Relaxed structures from a DFT study of these cases:
- tetrakis(dimethylamido)hafnium adsorbed on a full inhibitor layer of (dimethylamino)trimethylsilane (bound by SiMe3(NMe2) → SiC5H14N* + ½ H2; 2.0 per nm²), less one molecule per cell, on bare Mo(110)
- the reaction [C5H14NSi]* + Hf(NMe2)4 → NMe2* + [C5H14NSi]Hf(NMe2)3* (Hf(NMe2)4 = tetrakis(dimethylamido)hafnium) at a full inhibitor layer of (dimethylamino)trimethylsilane (bound by SiMe3(NMe2) → SiC5H14N* + ½ H2; 2.0 per nm²) on bare Mo(110)
- the reaction Hf(NMe2)4 → C8H23HfN4* + H* (by C-H scission; Hf(NMe2)4 = tetrakis(dimethylamido)hafnium) at a full inhibitor layer of (dimethylamino)trimethylsilane (bound by SiMe3(NMe2) → SiC5H14N* + ½ H2; 2.0 per nm²), less one molecule per cell, on bare Mo(110)
- the reaction Hf(NMe2)4 → Hf(NMe2)3* + NMe2* (Hf(NMe2)4 = tetrakis(dimethylamido)hafnium) at a full inhibitor layer of (dimethylamino)trimethylsilane (bound by SiMe3(NMe2) → SiC5H14N* + ½ H2; 2.0 per nm²) on bare Mo(110)
- the reaction Hf(NMe2)4 → C8H23HfN4* + H* (by C-H scission; Hf(NMe2)4 = tetrakis(dimethylamido)hafnium) at a full inhibitor layer of (dimethylamino)trimethylsilane (bound by SiMe3(NMe2) → SiC5H14N* + ½ H2; 2.0 per nm²) on bare Mo(110)
- tetrakis(dimethylamido)hafnium adsorbed on a full inhibitor layer of (dimethylamino)trimethylsilane (bound by SiMe3(NMe2) → SiC5H14N* + ½ H2; 2.0 per nm²) on bare Mo(110)

They can include metastable forms and reference structures, such as a clean host or a free molecule. Learned potentials proposed many of the starting structures, and made any amorphous part.

A slab (C23H66HfMo88N7Si3), relaxed in r2SCAN+rVV10 with the first 44 atoms held:
188
Lattice="12.9631 0 0 -6.1003 11.8623 0 0 0 30" pbc="T T F"
Mo 6.482 0 6
Mo 9.15 0.539 6
Mo 11.819 1.078 6
Mo 1.525 1.618 6
Mo 4.194 2.157 6
Mo 6.863 2.696 6
Mo 9.532 3.235 6
Mo -0.762 3.774 6
Mo 1.906 4.314 6
Mo 4.575 4.853 6
Mo 7.244 5.392 6
Mo -3.05 5.931 6
Mo -0.381 6.47 6
Mo 2.288 7.01 6
Mo 4.957 7.549 6
Mo 7.625 8.088 6
Mo -2.669 8.627 6
Mo 0 9.166 6
Mo 2.669 9.706 6
Mo 5.338 10.245 6
Mo -4.957 10.784 6
Mo -2.288 11.323 6
Mo 0 0 8.223
Mo 2.669 0.539 8.223
Mo 5.338 1.078 8.223
Mo 8.007 1.618 8.223
Mo 10.676 2.157 8.223
Mo 0.381 2.696 8.223
Mo 3.05 3.235 8.223
Mo 5.719 3.774 8.223
Mo 8.388 4.314 8.223
Mo -1.906 4.853 8.223
Mo 0.763 5.392 8.223
Mo 3.431 5.931 8.223
Mo 6.1 6.47 8.223
Mo 8.769 7.01 8.223
Mo -1.525 7.549 8.223
Mo 1.144 8.088 8.223
Mo 3.813 8.627 8.223
Mo 6.482 9.166 8.223
Mo -3.813 9.706 8.223
Mo -1.144 10.245 8.223
Mo 1.525 10.784 8.223
Mo 4.194 11.323 8.223
Mo 11.821 1.084 10.449
Mo -0.752 3.761 10.426
Mo 4.962 7.545 10.447
Mo 7.603 8.101 10.443
Mo -0.01 9.167 10.449
Mo 6.479 0.006 10.457
Mo 9.145 0.538 10.458
Mo 1.535 1.625 10.466
Mo 4.194 2.137 10.464
Mo 6.877 2.714 10.473
Mo 9.533 3.24 10.47
Mo 1.903 4.313 10.464
Mo 4.58 4.85 10.456
Mo 7.247 5.397 10.477
Mo 9.894 5.924 10.473
Mo -0.384 6.462 10.472
Mo 2.299 7.033 10.464
Mo -2.683 8.614 10.472
Mo 2.673 9.711 10.465
Mo 5.331 10.224 10.457
Mo -4.944 10.799 10.462
Mo -2.287 11.316 10.45
Mo -0.012 0.038 12.569
Mo 5.315 1.076 12.583
Mo 8.029 1.61 12.601
Mo 10.722 2.218 12.582
Mo 3.035 3.305 12.597
Mo 5.699 3.782 12.59
Mo -1.928 4.852 12.58
Mo 0.787 5.417 12.586
Mo 3.467 5.985 12.58
Mo 6.13 6.463 12.588
Mo 8.811 6.956 12.63
Mo -1.514 7.597 12.647
Mo 1.138 8.094 12.589
Mo 6.497 9.155 12.56
Mo -3.809 9.706 12.583
Mo -1.14 10.224 12.568
Mo 1.513 10.747 12.617
Mo 4.184 11.395 12.572
Mo 2.639 0.521 12.71
Mo 0.405 2.682 12.651
Mo 3.797 8.627 12.734
Mo 8.332 4.221 12.793
C -2.634 6.398 14.353
C 2.594 11.521 14.43
C 1.546 3.333 14.515
H -1.959 5.474 14.514
H 2.648 3.623 14.599
H 3.692 11.812 14.55
H -1.983 7.195 14.805
H 8.188 0.53 14.893
H 1.076 4.221 14.978
H 4.763 0.25 15.084
N 2.684 0.639 15.11
H 5.945 8.828 15.109
N 3.832 8.914 15.139
H 12.35 0.61 15.241
H 4.337 1.972 15.222
N 8.498 4.28 15.224
H 0.734 8.35 15.173
H 9.127 2.267 15.345
H 5.289 10.454 15.308
H 10.443 3.437 15.38
H 6.422 4.682 15.442
H 6.852 6.953 15.351
H 2.707 7.139 15.409
H -3.014 10.442 15.363
H -4.736 10.858 15.356
C 4.062 0.965 15.546
H 4.455 6.933 15.526
H 6.875 2.981 15.566
C 5.151 9.411 15.589
Si 2.527 10.082 15.624
Si 1.511 1.902 15.702
C 9.427 3.244 15.731
Si 9.099 5.93 15.679
C -3.752 11.184 15.697
C 7.177 3.998 15.833
C 3.623 7.595 15.782
H 0.088 9.836 15.826
C 0.934 9.149 15.895
H 8.005 8.097 16.005
C -0.152 1.135 16.083
C 7.669 7.058 16.065
H -0.834 1.948 16.355
H -0.101 6.512 16.533
H 4.169 0.891 16.636
H 5.262 9.305 16.678
H 9.418 3.208 16.829
H 1.513 5.819 16.77
H -3.733 11.224 16.797
H -0.08 0.458 16.94
H 7.22 4.079 16.93
H 3.569 7.693 16.879
H 0.946 8.706 16.899
H 0.082 4.859 17.143
H 7.294 6.87 17.078
C 0.497 5.879 17.189
H 3.045 3.07 17.326
H -2.105 5.087 17.279
C -2.944 5.78 17.313
H -1.465 10.469 17.325
C 2.972 10.751 17.329
H 3.868 11.377 17.321
C 2.148 2.45 17.389
H -2.542 6.766 17.571
H 2.142 11.371 17.684
H 1.371 3.045 17.873
H -3.518 9.013 17.886
H 2.362 1.604 18.049
H 9.354 5.476 18.127
H 3.112 9.954 18.065
C -1.209 10.357 18.386
N 0.508 6.388 18.535
H -0.122 10.445 18.474
C -3.114 9.011 18.91
N -1.669 9.092 18.922
H -1.661 11.209 18.923
H 2.389 5.556 19.086
C 1.339 5.58 19.413
H -3.452 8.096 19.4
H -3.568 9.867 19.435
H 0.985 4.541 19.48
Hf -0.355 7.765 19.749
H -1.477 4.89 20.097
H 2.82 7.918 20.066
H 1.333 5.975 20.442
H 3.039 9.642 20.393
N 1.07 8.924 20.65
C 2.503 8.737 20.716
H 10.021 5.205 21.037
C -1.849 5.337 21.022
N -1.485 6.735 21.095
H 1.151 10.996 21.069
H -0.424 10.239 21.334
C 0.655 10.078 21.422
H 2.844 8.511 21.738
H -1.444 4.761 21.869
C -1.979 7.354 22.306
H -1.702 8.412 22.346
H -3.077 7.3 22.368
H 0.893 9.969 22.492
H -1.577 6.873 23.211

A slab (C23H66HfMo88N7Si3), relaxed in r2SCAN+rVV10 with the first 44 atoms held:
188
Lattice="12.9631 0 0 -6.1003 11.8623 0 0 0 30" pbc="T T F"
Mo 6.482 0 6
Mo 9.15 0.539 6
Mo 11.819 1.078 6
Mo 1.525 1.618 6
Mo 4.194 2.157 6
Mo 6.863 2.696 6
Mo 9.532 3.235 6
Mo -0.762 3.774 6
Mo 1.906 4.314 6
Mo 4.575 4.853 6
Mo 7.244 5.392 6
Mo -3.05 5.931 6
Mo -0.381 6.47 6
Mo 2.288 7.01 6
Mo 4.957 7.549 6
Mo 7.625 8.088 6
Mo -2.669 8.627 6
Mo 0 9.166 6
Mo 2.669 9.706 6
Mo 5.338 10.245 6
Mo -4.957 10.784 6
Mo -2.288 11.323 6
Mo 0 0 8.223
Mo 2.669 0.539 8.223
Mo 5.338 1.078 8.223
Mo 8.007 1.618 8.223
Mo 10.676 2.157 8.223
Mo 0.381 2.696 8.223
Mo 3.05 3.235 8.223
Mo 5.719 3.774 8.223
Mo 8.388 4.314 8.223
Mo -1.906 4.853 8.223
Mo 0.763 5.392 8.223
Mo 3.431 5.931 8.223
Mo 6.1 6.47 8.223
Mo 8.769 7.01 8.223
Mo -1.525 7.549 8.223
Mo 1.144 8.088 8.223
Mo 3.813 8.627 8.223
Mo 6.482 9.166 8.223
Mo -3.813 9.706 8.223
Mo -1.144 10.245 8.223
Mo 1.525 10.784 8.223
Mo 4.194 11.323 8.223
Mo 11.821 1.083 10.449
Mo -0.751 3.761 10.428
Mo 4.962 7.545 10.446
Mo 7.602 8.101 10.442
Mo -0.009 9.167 10.448
Mo -2.288 11.316 10.448
Mo 6.478 0.005 10.456
Mo 9.143 0.537 10.457
Mo 1.534 1.626 10.465
Mo 4.194 2.136 10.462
Mo 6.878 2.713 10.473
Mo 9.533 3.239 10.469
Mo 1.903 4.315 10.462
Mo 4.58 4.849 10.456
Mo 7.247 5.398 10.475
Mo 9.894 5.924 10.471
Mo -0.384 6.463 10.472
Mo 2.3 7.033 10.464
Mo -2.683 8.615 10.472
Mo 2.672 9.711 10.463
Mo 5.331 10.223 10.456
Mo -4.943 10.8 10.462
Mo -0.011 0.038 12.568
Mo 5.315 1.076 12.581
Mo 8.032 1.609 12.599
Mo 10.722 2.221 12.582
Mo 3.035 3.304 12.595
Mo 5.7 3.784 12.589
Mo -1.934 4.853 12.578
Mo 0.791 5.417 12.588
Mo 3.471 5.987 12.581
Mo 6.133 6.464 12.589
Mo 8.809 6.955 12.627
Mo -1.514 7.599 12.645
Mo 1.14 8.094 12.588
Mo 6.494 9.159 12.56
Mo -3.81 9.706 12.583
Mo -1.141 10.225 12.569
Mo 1.514 10.745 12.622
Mo 4.183 11.394 12.571
Mo 2.64 0.525 12.71
Mo 0.406 2.681 12.652
Mo 3.797 8.625 12.736
Mo 8.332 4.223 12.793
C -2.638 6.401 14.354
C 2.6 11.527 14.429
C 1.543 3.358 14.507
H -1.965 5.477 14.516
H 3.703 11.804 14.544
H 2.646 3.651 14.589
H -1.987 7.198 14.807
H 8.215 0.542 14.901
H 1.074 4.246 14.97
H 4.758 0.259 15.084
N 2.68 0.658 15.111
H 5.946 8.847 15.092
N 3.834 8.924 15.142
H 4.339 1.983 15.222
N 8.494 4.284 15.22
H 0.734 8.362 15.198
H 12.352 0.637 15.255
H 9.143 2.277 15.334
H 6.834 6.953 15.329
H 5.285 10.469 15.304
H 10.447 3.458 15.388
H 6.416 4.672 15.431
H 2.713 7.148 15.417
H -3.032 10.46 15.366
H -4.751 10.887 15.361
C 4.06 0.977 15.547
H 4.462 6.948 15.538
H 6.879 2.974 15.562
C 5.153 9.425 15.583
Si 2.531 10.094 15.629
Si 1.513 1.93 15.7
C 9.429 3.254 15.73
Si 9.086 5.939 15.673
C -3.764 11.207 15.7
C 7.174 3.994 15.827
C 3.628 7.608 15.791
C 0.941 9.163 15.916
H 0.096 9.853 15.851
C 7.649 7.063 16.046
H 7.982 8.103 15.983
C -0.151 1.17 16.092
H -0.832 1.988 16.352
H -0.141 6.544 16.549
H 4.166 0.903 16.637
H 5.277 9.316 16.67
H 9.412 3.21 16.827
H 1.482 5.869 16.773
H -3.744 11.248 16.8
H 7.213 4.079 16.924
H 3.573 7.708 16.887
H 0.959 8.724 16.922
H -0.081 0.503 16.957
H 7.271 6.878 17.057
H 0.064 4.893 17.16
C 0.469 5.917 17.201
H 3.066 3.096 17.306
H -2.128 5.104 17.287
C -2.97 5.794 17.314
H -1.49 10.465 17.315
C 2.985 10.777 17.326
H 3.877 11.408 17.306
C 2.159 2.491 17.379
H -2.573 6.78 17.575
H 2.154 11.397 17.68
H 1.392 3.106 17.854
H -3.552 9.015 17.879
H 2.36 1.651 18.052
H 9.323 5.488 18.123
H 3.134 9.988 18.069
C -1.249 10.369 18.381
N 0.484 6.427 18.547
H -0.164 10.465 18.483
C -3.155 9.024 18.906
N -1.71 9.108 18.928
H -1.713 11.224 18.901
H 2.376 5.615 19.091
C 1.326 5.627 19.421
H -3.494 8.113 19.404
H -3.613 9.885 19.419
H 0.983 4.584 19.489
Hf -0.389 7.795 19.764
H -1.519 4.925 20.07
H 2.79 7.99 20.091
H 2.975 9.72 20.411
H 1.32 6.023 20.45
C 2.458 8.805 20.738
N 1.023 8.962 20.675
H 9.99 5.222 21.033
C -1.88 5.354 21.007
N -1.514 6.75 21.103
H 1.064 11.035 21.094
C 0.585 10.109 21.446
H -0.497 10.25 21.354
H -1.466 4.762 21.838
H 2.806 8.59 21.76
C -1.993 7.345 22.332
H -3.09 7.296 22.406
H -1.708 8.399 22.393
H 0.82 10.005 22.516
H -1.583 6.842 23.221

A slab (C15H42Mo88N3Si3), relaxed in r2SCAN+rVV10 with the first 44 atoms held:
151
Lattice="12.9631 0 0 -6.1003 11.8623 0 0 0 25" pbc="T T F"
Mo 6.482 0 6
Mo 9.15 0.539 6
Mo 11.819 1.078 6
Mo 1.525 1.618 6
Mo 4.194 2.157 6
Mo 6.863 2.696 6
Mo 9.532 3.235 6
Mo -0.762 3.774 6
Mo 1.906 4.314 6
Mo 4.575 4.853 6
Mo 7.244 5.392 6
Mo -3.05 5.931 6
Mo -0.381 6.47 6
Mo 2.288 7.01 6
Mo 4.957 7.549 6
Mo 7.625 8.088 6
Mo -2.669 8.627 6
Mo 0 9.166 6
Mo 2.669 9.706 6
Mo 5.338 10.245 6
Mo -4.957 10.784 6
Mo -2.288 11.323 6
Mo 0 0 8.223
Mo 2.669 0.539 8.223
Mo 5.338 1.078 8.223
Mo 8.007 1.618 8.223
Mo 10.676 2.157 8.223
Mo 0.381 2.696 8.223
Mo 3.05 3.235 8.223
Mo 5.719 3.774 8.223
Mo 8.388 4.314 8.223
Mo -1.906 4.853 8.223
Mo 0.763 5.392 8.223
Mo 3.431 5.931 8.223
Mo 6.1 6.47 8.223
Mo 8.769 7.01 8.223
Mo -1.525 7.549 8.223
Mo 1.144 8.088 8.223
Mo 3.813 8.627 8.223
Mo 6.482 9.166 8.223
Mo -3.813 9.706 8.223
Mo -1.144 10.245 8.223
Mo 1.525 10.784 8.223
Mo 4.194 11.323 8.223
Mo 6.484 0.008 10.45
Mo -0.77 3.761 10.416
Mo 7.609 8.092 10.448
Mo -0.002 9.178 10.447
Mo 9.149 0.534 10.46
Mo 11.822 1.075 10.459
Mo 1.533 1.62 10.462
Mo 4.17 2.135 10.494
Mo 6.86 2.693 10.455
Mo 9.541 3.235 10.469
Mo 1.901 4.314 10.465
Mo 4.575 4.85 10.451
Mo 7.248 5.393 10.467
Mo -3.046 5.926 10.469
Mo -0.386 6.453 10.467
Mo 2.302 7.029 10.456
Mo 4.957 7.541 10.45
Mo -2.686 8.615 10.468
Mo 2.676 9.713 10.461
Mo 5.34 10.219 10.451
Mo -4.938 10.803 10.493
Mo -2.286 11.318 10.46
Mo -1.131 10.248 12.547
Mo 5.355 1.089 12.587
Mo 8.022 1.606 12.611
Mo 10.712 2.229 12.612
Mo 0.361 2.68 12.593
Mo 3.079 3.279 12.629
Mo 5.711 3.767 12.607
Mo 8.346 4.247 12.598
Mo 0.78 5.426 12.561
Mo 3.442 5.925 12.593
Mo 6.132 6.43 12.581
Mo 8.766 6.958 12.635
Mo -1.471 7.597 12.607
Mo 1.152 8.114 12.582
Mo 6.473 9.145 12.584
Mo -3.825 9.688 12.571
Mo 1.551 10.748 12.645
Mo 4.19 11.364 12.582
Mo 6.815 11.834 12.588
Mo -1.943 4.91 12.654
Mo 3.798 8.595 12.717
Mo 2.668 0.552 12.856
C -2.497 6.417 14.333
C 1.89 2.363 14.378
C 2.699 11.436 14.49
H 0.851 2.809 14.562
H 9.404 6.797 14.568
H -1.867 7.34 14.599
H 3.812 11.703 14.566
H 2.56 3.226 14.686
H 8.357 0.466 14.979
H 10.158 2.323 14.952
H -2.828 9.611 15.048
H 5.956 8.362 15.08
N 3.877 8.746 15.122
H -1.045 11.16 15.052
H 5.526 10.085 15.196
N -3.086 11.693 15.204
H 4.769 1.023 15.326
H 8.071 3.608 15.251
H 0.6 8.634 15.314
H -4.517 10.137 15.258
H 12.615 0.286 15.42
H 4.314 6.697 15.381
H 2.587 7.078 15.407
C 5.258 9.083 15.536
C 4.423 0.018 15.589
H 0.087 4.599 15.555
C -3.486 10.328 15.566
C 3.57 7.425 15.724
Si 2.693 10.01 15.7
Si 1.971 1.155 15.784
C 10.511 2.742 15.93
H -1.367 2.801 15.886
Si -2.197 5.523 15.982
C 1.066 9.199 16.128
C 8.482 3.977 16.213
N 9.928 4.024 16.194
H 0.134 6.243 16.17
C 0.301 0.489 16.281
C -0.371 5.278 16.277
H 8.052 4.963 16.396
H 0.361 9.984 16.414
H 5.377 9.024 16.626
H -3.393 10.144 16.647
H 10.219 2.005 16.692
H -1.537 11.729 16.67
H 3.611 7.473 16.823
H -0.204 1.23 16.906
H -5.706 11.436 16.871
H 8.124 3.291 16.994
H 1.194 8.541 16.993
H 3.7 2.432 17.063
H 9.074 6.999 17.104
H 4.274 11.219 17.236
C 2.74 1.963 17.287
H -0.186 4.905 17.289
C -2.847 6.717 17.279
H -2.255 7.637 17.251
C 3.34 10.663 17.344
H 2.066 2.75 17.64
H 2.597 11.35 17.76
H 2.885 1.26 18.112
H 3.499 9.872 18.084
H -2.773 6.297 18.285

A slab (C23H66HfMo88N7Si3), relaxed in r2SCAN+rVV10 with the first 44 atoms held:
188
Lattice="12.9631 0 0 -6.1003 11.8623 0 0 0 30" pbc="T T F"
Mo 6.482 0 6
Mo 9.15 0.539 6
Mo 11.819 1.078 6
Mo 1.525 1.618 6
Mo 4.194 2.157 6
Mo 6.863 2.696 6
Mo 9.532 3.235 6
Mo -0.762 3.774 6
Mo 1.906 4.314 6
Mo 4.575 4.853 6
Mo 7.244 5.392 6
Mo -3.05 5.931 6
Mo -0.381 6.47 6
Mo 2.288 7.01 6
Mo 4.957 7.549 6
Mo 7.625 8.088 6
Mo -2.669 8.627 6
Mo 0 9.166 6
Mo 2.669 9.706 6
Mo 5.338 10.245 6
Mo -4.957 10.784 6
Mo -2.288 11.323 6
Mo 0 0 8.223
Mo 2.669 0.539 8.223
Mo 5.338 1.078 8.223
Mo 8.007 1.618 8.223
Mo 10.676 2.157 8.223
Mo 0.381 2.696 8.223
Mo 3.05 3.235 8.223
Mo 5.719 3.774 8.223
Mo 8.388 4.314 8.223
Mo -1.906 4.853 8.223
Mo 0.763 5.392 8.223
Mo 3.431 5.931 8.223
Mo 6.1 6.47 8.223
Mo 8.769 7.01 8.223
Mo -1.525 7.549 8.223
Mo 1.144 8.088 8.223
Mo 3.813 8.627 8.223
Mo 6.482 9.166 8.223
Mo -3.813 9.706 8.223
Mo -1.144 10.245 8.223
Mo 1.525 10.784 8.223
Mo 4.194 11.323 8.223
Mo 9.141 0.53 10.443
Mo -0.766 3.782 10.444
Mo 7.619 8.089 10.443
Mo 0.005 9.181 10.434
Mo 5.336 10.218 10.446
Mo 0.383 11.856 10.431
Mo 11.821 1.082 10.452
Mo 1.532 1.622 10.463
Mo 4.19 2.155 10.507
Mo 6.861 2.691 10.457
Mo 9.547 3.253 10.471
Mo 1.891 4.31 10.472
Mo 4.571 4.844 10.467
Mo 7.231 5.375 10.481
Mo -3.045 5.934 10.47
Mo -0.397 6.444 10.478
Mo 2.302 7.021 10.459
Mo 4.963 7.539 10.455
Mo -2.678 8.624 10.46
Mo 2.678 9.706 10.457
Mo -4.939 10.802 10.474
Mo -2.286 11.323 10.451
Mo 10.72 2.173 12.541
Mo -3.832 9.698 12.533
Mo 5.351 1.036 12.573
Mo 8.021 1.586 12.57
Mo 0.394 2.652 12.611
Mo 3.037 3.26 12.635
Mo 8.371 4.271 12.55
Mo 0.759 5.404 12.58
Mo 3.42 5.946 12.575
Mo 6.144 6.471 12.573
Mo 8.778 6.969 12.638
Mo -1.481 7.605 12.563
Mo 1.15 8.123 12.575
Mo 6.457 9.161 12.579
Mo -1.135 10.267 12.564
Mo 1.538 10.75 12.635
Mo 4.171 11.365 12.573
Mo 6.822 11.839 12.56
Mo 3.788 8.607 12.718
Mo -1.93 4.887 12.82
Mo 2.632 0.513 12.873
Mo 5.706 3.82 12.904
H 4.515 2.398 13.595
C 1.94 2.312 14.463
H 6.537 4.682 14.452
C -2.394 6.769 14.454
C 2.665 11.459 14.47
H 3.783 11.708 14.538
H 0.898 2.739 14.614
H -3.465 7.023 14.715
H -1.842 7.731 14.667
H 2.594 3.175 14.777
H 8.55 3.386 14.823
H 8.349 0.506 14.936
H -3.657 9.345 14.888
H 0.665 5.965 15.013
H 6.012 8.665 15.046
H -1.538 10.323 15.023
H 6.469 1.649 15.096
C 5.651 4.104 15.063
N 3.913 8.879 15.128
H 5.44 10.353 15.108
H 10.55 1.993 15.154
N 10.497 4.103 15.167
H 8.638 5.128 15.209
H -5.127 10.285 15.241
N -3.336 11.41 15.203
H 0.652 8.572 15.326
H 4.779 0.18 15.398
C 9.06 4.148 15.442
H 4.977 4.917 15.37
H 4.518 6.89 15.417
H -0.878 2.783 15.524
H 2.769 7.136 15.508
C 5.263 9.346 15.491
C -4.075 10.176 15.487
C -1.943 11.173 15.598
C 11.014 2.843 15.683
Si -1.726 5.616 15.741
Si 2.662 10.065 15.701
H 12.592 0.434 15.767
Si 2.049 1.059 15.833
C 3.734 7.565 15.776
C 0.13 5.551 15.881
H 0.488 4.532 16.044
C 6.626 2.06 16.106
H 6.905 6.641 16.147
C 1.079 9.175 16.132
N 6.058 3.389 16.2
H 7.704 2.041 16.306
H 0.335 9.933 16.397
C 0.371 0.643 16.545
H 8.844 3.922 16.496
H -3.969 9.875 16.542
H 5.412 9.337 16.58
H -1.876 10.907 16.665
H 6.157 1.393 16.84
H 10.788 2.724 16.755
H 2.832 4.639 16.78
H 0.426 6.144 16.751
H 4.038 2.143 16.874
H 8.374 7.263 16.9
H 3.821 7.645 16.871
H 1.236 8.545 17.014
H 0.012 1.486 17.141
C 7.322 7.003 17.096
C 3.125 1.665 17.238
H 4.134 11.402 17.247
H -5.669 11.639 17.21
H 6.806 7.94 17.351
C 3.251 10.766 17.352
C -2.287 5.903 17.51
H 9.614 5.723 17.682
H 2.36 6.1 17.655
H 2.577 2.407 17.822
C 2.752 5.082 17.776
H -2.056 6.929 17.812
H 2.448 11.389 17.762
H 3.405 0.855 17.917
Hf 5.885 4.438 17.973
N 7.184 6.02 18.149
H 3.472 9.995 18.097
H -1.721 5.242 18.177
H 1.989 4.519 18.338
N 4.024 5.093 18.448
H 8.349 3.184 18.668
H 7.839 1.621 19.327
C 7.648 6.541 19.42
H 8.703 6.85 19.373
C 7.772 2.71 19.472
N 6.398 3.175 19.462
H 3.673 6.89 19.524
C 3.961 5.84 19.691
H 7.069 7.424 19.736
H 4.931 5.843 20.201
H 7.561 5.782 20.202
H 8.277 2.952 20.418
H 3.229 5.404 20.387
H 5.586 1.514 20.482
C 5.618 2.612 20.54
H 4.592 2.98 20.497
H 6.037 2.872 21.524

A slab (C23H66HfMo88N7Si3), relaxed in r2SCAN+rVV10 with the first 44 atoms held:
188
Lattice="12.9631 0 0 -6.1003 11.8623 0 0 0 30" pbc="T T F"
Mo 6.482 0 6
Mo 9.15 0.539 6
Mo 11.819 1.078 6
Mo 1.525 1.618 6
Mo 4.194 2.157 6
Mo 6.863 2.696 6
Mo 9.532 3.235 6
Mo -0.762 3.774 6
Mo 1.906 4.314 6
Mo 4.575 4.853 6
Mo 7.244 5.392 6
Mo -3.05 5.931 6
Mo -0.381 6.47 6
Mo 2.288 7.01 6
Mo 4.957 7.549 6
Mo 7.625 8.088 6
Mo -2.669 8.627 6
Mo 0 9.166 6
Mo 2.669 9.706 6
Mo 5.338 10.245 6
Mo -4.957 10.784 6
Mo -2.288 11.323 6
Mo 0 0 8.223
Mo 2.669 0.539 8.223
Mo 5.338 1.078 8.223
Mo 8.007 1.618 8.223
Mo 10.676 2.157 8.223
Mo 0.381 2.696 8.223
Mo 3.05 3.235 8.223
Mo 5.719 3.774 8.223
Mo 8.388 4.314 8.223
Mo -1.906 4.853 8.223
Mo 0.763 5.392 8.223
Mo 3.431 5.931 8.223
Mo 6.1 6.47 8.223
Mo 8.769 7.01 8.223
Mo -1.525 7.549 8.223
Mo 1.144 8.088 8.223
Mo 3.813 8.627 8.223
Mo 6.482 9.166 8.223
Mo -3.813 9.706 8.223
Mo -1.144 10.245 8.223
Mo 1.525 10.784 8.223
Mo 4.194 11.323 8.223
Mo 6.859 2.705 10.447
Mo 1.918 4.285 10.448
Mo 2.278 7.006 10.428
Mo -2.688 8.643 10.415
Mo 5.356 10.248 10.439
Mo -2.284 11.326 10.447
Mo 6.492 0.013 10.467
Mo 9.149 0.538 10.455
Mo 11.822 1.09 10.471
Mo 1.529 1.625 10.477
Mo 4.198 2.14 10.478
Mo 9.545 3.254 10.483
Mo -0.764 3.798 10.469
Mo 4.582 4.847 10.463
Mo 7.244 5.376 10.46
Mo -3.043 5.934 10.489
Mo -0.399 6.449 10.456
Mo 4.969 7.55 10.462
Mo 7.615 8.072 10.464
Mo -0.006 9.172 10.454
Mo 2.67 9.715 10.452
Mo -4.964 10.794 10.464
Mo 8.792 7.003 12.55
Mo 3.765 8.632 12.529
Mo -1.095 10.207 12.538
Mo 5.341 1.087 12.592
Mo 8.045 1.583 12.616
Mo 10.761 2.201 12.561
Mo 5.696 3.81 12.597
Mo 8.356 4.307 12.593
Mo 0.749 5.448 12.579
Mo 3.396 5.931 12.585
Mo -1.511 7.529 12.61
Mo 1.201 8.148 12.57
Mo -3.81 9.663 12.566
Mo 4.178 11.349 12.612
Mo 6.84 11.823 12.592
Mo 2.688 0.462 12.66
Mo 0.473 2.646 12.686
Mo 3.025 3.303 12.651
Mo 6.019 6.512 12.676
Mo 6.509 9.167 12.675
Mo 1.526 10.788 12.677
Mo -1.885 4.874 12.859
C -0.591 6.208 14.396
H -0.68 7.349 14.509
N 6.1 7.914 14.473
C 2.526 11.768 14.452
H 8.551 1.036 14.58
H 0.522 6.043 14.582
H 3.634 11.572 14.62
C 1.659 2.96 14.674
H 2.73 3.334 14.745
H 4.04 8.57 14.725
H 5.018 0.243 14.809
H 10.376 2.173 14.921
H 8.448 3.561 14.888
H 8.137 7.671 14.934
N 2.916 0.333 15.045
H 12.468 0.316 15.135
H -2.536 10.185 15.105
H 4.384 1.856 15.242
H 1.136 3.798 15.152
N 10.409 4.269 15.191
H 8.58 5.317 15.193
C 4.886 8.068 15.234
H -4.294 10.402 15.172
H -0.299 10.097 15.28
C 4.265 0.785 15.419
H -1.013 2.848 15.392
C 7.156 7.676 15.428
C 10.88 2.932 15.549
C 8.98 4.342 15.471
H 4.421 7.082 15.514
C -3.338 10.808 15.52
Si 1.69 1.452 15.745
Si -1.55 5.599 15.843
H -2.969 7.628 15.764
H 7.085 6.664 15.915
C 0.108 0.515 16.031
H 0.812 8.973 16.018
H 6.678 1.6 16.069
H 5.114 4.757 16.101
H 5.039 8.744 16.121
C 0.386 9.974 16.12
Si 1.744 11.269 16.094
H 6.568 3.791 16.207
H 7.201 8.469 16.208
H 4.69 11.247 16.232
H 4.488 0.558 16.47
H 8.76 4.146 16.532
H -5.787 11.422 16.522
H 10.636 2.679 16.594
H 1.945 6.868 16.558
C -2.6 6.972 16.556
H -3.289 10.744 16.621
H -0.511 1.097 16.72
C 7.211 1.02 16.825
C 5.763 4.213 16.814
H 0.165 4.153 17.009
H -0.197 10.02 17.047
H 8.071 1.624 17.141
H 9.521 6.597 17.144
H 2.874 8.28 17.102
H 5.163 3.387 17.219
H -1.968 7.575 17.216
N 2.945 10.625 17.213
C 4.283 11.17 17.238
C -0.56 4.919 17.284
C 2.475 7.308 17.416
C 2.272 1.802 17.512
H 2.458 4.632 17.534
Hf 5.427 6.861 17.525
H 3.196 2.379 17.556
H 10.438 0.307 17.707
H 6.556 0.889 17.691
H -0.014 5.736 17.761
H 4.952 10.514 17.815
N 6.249 5.091 17.873
N 3.52 6.415 17.895
H -1.232 4.49 18.034
H 2.436 0.869 18.063
H 1.506 2.364 18.055
H 1.739 7.508 18.207
H 7.974 8.004 18.256
C 2.965 5.158 18.353
H 7.894 3.917 18.488
H 1.441 10.046 18.571
C 2.457 10.439 18.57
H 3.746 4.512 18.753
C 7.009 4.421 18.898
H 7.507 9.52 19.039
H 2.221 5.328 19.143
N 6.016 8.009 19.064
C 7.41 8.426 19.094
H 3.09 9.725 19.109
H 2.46 11.379 19.148
H 6.402 3.651 19.394
H 7.335 5.141 19.65
H 7.904 8.09 20.016
H 4.274 8.098 20.219
C 5.301 8.461 20.239
H 5.283 9.558 20.301
H 5.78 8.089 21.156
